Relaxed structures: I222 Ag2BaSnSe4(100) on P63/m Si3N4(10-10)

1 cell of Ag2BaSnSe4(100) on 3 of Si3N4(10-10), with [010] along [1-210]; the film is strained by +4.3% and +1.6% in the plane and −2.1% along its normal. The learned potential PET-MAD placed the film on the substrate, for up to three pairs of terminations. DFT then relaxed up to 6 Å on each side of the interface, with the rest of the substrate held and the rest of the film rigid, and the same atoms of each slab alone.

The interface (14 Ag, 7 Ba, 72 N, 28 Se, 54 Si and 7 Sn atoms), relaxed in r2SCAN+rVV10:
182
Lattice="0 7.5971 0 -8.7082 0 0 0 0 57.6" pbc="T T F"
N -6.529 3.792 7.252
N -3.626 3.792 7.252
N -0.723 3.792 7.252
N -6.533 6.566 7.37
N -3.63 6.566 7.37
N -0.727 6.566 7.37
Si -7.984 7.366 7.431
Si -5.082 7.366 7.431
Si -2.179 7.366 7.431
N -7.983 1.39 7.553
N -5.08 1.39 7.553
N -2.178 1.39 7.553
Si -6.531 2.332 7.958
Si -3.629 2.332 7.958
Si -0.726 2.332 7.958
Si -6.53 5.009 8.326
Si -3.628 5.009 8.326
Si -0.725 5.009 8.326
N -7.982 5.274 9.281
N -5.079 5.274 9.281
N -2.177 5.274 9.281
N -6.531 2.349 9.715
N -3.628 2.349 9.715
N -0.725 2.349 9.715
Si -7.982 2.409 10.657
Si -5.079 2.409 10.657
Si -2.177 2.409 10.657
Si -7.984 5.399 11.017
Si -5.081 5.399 11.017
Si -2.179 5.399 11.017
N -6.533 6.233 11.46
N -3.63 6.233 11.46
N -0.728 6.233 11.46
N -7.983 1.015 11.676
N -5.08 1.015 11.676
N -2.177 1.015 11.676
N -7.983 3.803 11.682
N -5.08 3.803 11.682
N -2.177 3.803 11.682
Si -6.531 0.215 12.168
Si -3.628 0.215 12.168
Si -0.726 0.215 12.168
Si -7.982 3.583 13.404
Si -5.08 3.583 13.404
Si -2.177 3.583 13.404
N -6.531 0 13.883
N -3.628 0 13.883
N -0.726 0 13.883
N -6.531 2.776 13.903
N -3.628 2.776 13.903
N -0.726 2.776 13.903
N -7.982 5.169 14.104
N -5.08 5.169 14.104
N -2.177 5.169 14.104
Si -6.531 6.005 14.554
Si -3.628 6.005 14.554
Si -0.726 6.005 14.554
Si -6.531 1.377 14.927
Si -3.628 1.377 14.927
Si -0.726 1.377 14.927
N -7.982 1.406 15.875
N -5.08 1.406 15.875
N -2.177 1.406 15.875
N -6.531 6.191 16.277
N -3.628 6.191 16.277
N -0.726 6.191 16.277
Si -7.982 6.22 17.226
Si -5.08 6.22 17.226
Si -2.177 6.22 17.226
Si -7.982 1.592 17.598
Si -5.08 1.592 17.598
Si -2.177 1.592 17.598
N -6.531 2.428 18.047
N -3.628 2.428 18.047
N -0.726 2.428 18.047
N -7.982 4.821 18.248
N -5.08 4.821 18.248
N -2.177 4.821 18.248
N -7.982 0 18.269
N -5.08 0 18.269
N -2.177 0 18.269
Si -6.531 4.014 18.748
Si -3.628 4.014 18.748
Si -0.726 4.014 18.748
Si -7.982 7.382 19.984
Si -5.08 7.382 19.984
Si -2.177 7.382 19.984
N -6.528 3.797 20.462
N -3.628 3.799 20.469
N -0.729 3.801 20.462
N -6.527 6.576 20.472
N -3.629 6.574 20.483
N -0.729 6.574 20.473
N -7.988 1.375 20.663
N -5.075 1.372 20.67
N -2.183 1.372 20.672
Si -6.533 2.197 21.121
Si -3.627 2.203 21.143
Si -0.733 2.204 21.136
Si -6.532 5.181 21.498
Si -3.617 5.179 21.515
Si -0.733 5.182 21.509
N -7.98 5.253 22.429
N -5.078 5.207 22.46
N -2.176 5.215 22.476
N -6.531 2.329 22.839
N -0.739 2.362 22.849
N -3.631 2.358 22.877
Si -5.093 2.379 23.792
Si -7.989 2.462 23.788
Si -2.17 2.466 23.858
Si -2.179 5.25 24.241
Si -7.974 5.316 24.165
Si -5.084 5.378 24.181
N -6.535 6.221 24.627
N -0.722 6.147 24.668
N -3.626 6.169 24.669
N -8.002 1.03 24.821
N -5.09 0.98 24.843
N -2.156 0.969 24.806
N -7.957 3.786 24.796
N -5.115 3.774 24.818
N -2.165 3.735 24.94
Si -0.707 0.146 25.248
Si -3.618 0.178 25.227
Si -6.572 0.193 25.336
Se -5.829 3.619 26.511
Ba -0.394 3.402 27.041
Se -3.511 0.062 27.546
Ag -6.783 7.207 27.727
Ag -0.813 7.527 27.706
Sn -4.182 2.601 28.174
Se -2.699 4.33 29.272
Se -5.996 1.609 29.601
Se -7.138 5.461 29.732
Se -1.336 0.723 30.146
Ag -6.102 3.396 31.358
Sn -8.491 6.814 31.429
Ba -4.217 6.847 31.397
Ag -2.366 3.076 31.49
Se -7.007 0.707 32.875
Se -1.292 5.338 32.873
Se -2.645 1.526 33.527
Se -5.649 4.523 33.526
Ba -8.503 3.025 34.944
Sn -4.149 3.022 34.939
Ag -6.971 6.808 34.943
Ag -1.327 6.829 34.947
Se -5.647 1.539 36.366
Se -2.653 4.506 36.368
Se -1.295 0.725 37.019
Se -6.999 5.324 37.02
Ag -5.681 3.031 38.44
Ag -2.617 3.009 38.436
Sn -8.503 6.821 38.431
Ba -4.149 6.823 38.437
Se -7.007 0.707 39.861
Se -1.292 5.338 39.859
Se -2.645 1.526 40.513
Se -5.649 4.523 40.512
Ba -8.503 3.025 41.93
Sn -4.149 3.022 41.924
Ag -6.971 6.808 41.928
Ag -1.327 6.829 41.933
Se -5.647 1.539 43.352
Se -2.653 4.506 43.354
Se -1.295 0.725 44.005
Se -6.999 5.324 44.006
Ba -4.148 6.824 45.28
Sn -8.501 6.823 45.425
Ag -2.538 2.971 45.483
Ag -5.78 3.085 45.478
Se -7.007 0.773 46.76
Se -1.287 5.282 46.762
Se -2.728 1.406 47.634
Se -5.562 4.642 47.637
Ba -8.504 3.026 48.655
Ag -2.722 6.531 48.731
Ag -5.599 7.105 48.735
Sn -4.147 3.018 49.112
Se -5.803 1.58 50.339
Se -2.496 4.461 50.336

The strained slab of I222 Ag2BaSnSe4(100) alone (14 Ag, 7 Ba, 28 Se and 7 Sn atoms), relaxed in r2SCAN+rVV10:
56
Lattice="0 7.5971 0 -8.7082 0 0 0 0 38.4" pbc="T T F"
Se -2.495 1.553 7.307
Se -5.781 4.462 7.307
Sn -4.138 3.008 8.529
Ag -5.548 6.514 8.93
Ag -2.722 7.101 8.935
Ba -8.492 3.01 8.963
Se -5.547 1.387 10.007
Se -2.729 4.63 10.007
Se -1.269 0.754 10.868
Se -7.003 5.268 10.867
Ag -5.791 2.978 12.144
Ag -2.487 3.043 12.143
Sn -8.489 6.809 12.216
Ba -4.136 6.812 12.378
Se -6.994 0.697 13.637
Se -1.28 5.327 13.635
Se -2.633 1.515 14.289
Se -5.636 4.513 14.288
Ba -8.49 3.014 15.706
Sn -4.137 3.012 15.7
Ag -6.958 6.797 15.705
Ag -1.315 6.819 15.709
Se -5.634 1.529 17.128
Se -2.64 4.495 17.13
Se -1.282 0.714 17.781
Se -6.987 5.314 17.782
Ag -5.669 3.02 19.202
Ag -2.604 2.999 19.198
Sn -8.491 6.81 19.193
Ba -4.136 6.813 19.199
Se -6.994 0.697 20.623
Se -1.28 5.327 20.621
Se -2.633 1.515 21.275
Se -5.636 4.513 21.274
Ba -8.49 3.014 22.692
Sn -4.137 3.012 22.686
Ag -6.958 6.797 22.69
Ag -1.315 6.819 22.695
Se -5.634 1.529 24.114
Se -2.64 4.495 24.116
Se -1.282 0.714 24.767
Se -6.987 5.314 24.768
Ba -4.136 6.814 26.042
Ag -2.526 2.961 26.245
Ag -5.767 3.074 26.239
Sn -8.489 6.812 26.187
Se -6.995 0.763 27.522
Se -1.274 5.271 27.524
Se -2.716 1.396 28.396
Se -5.55 4.632 28.399
Ba -8.492 3.015 29.417
Ag -2.71 6.521 29.492
Ag -5.587 7.095 29.497
Sn -4.135 3.008 29.874
Se -5.791 1.569 31.101
Se -2.484 4.451 31.098
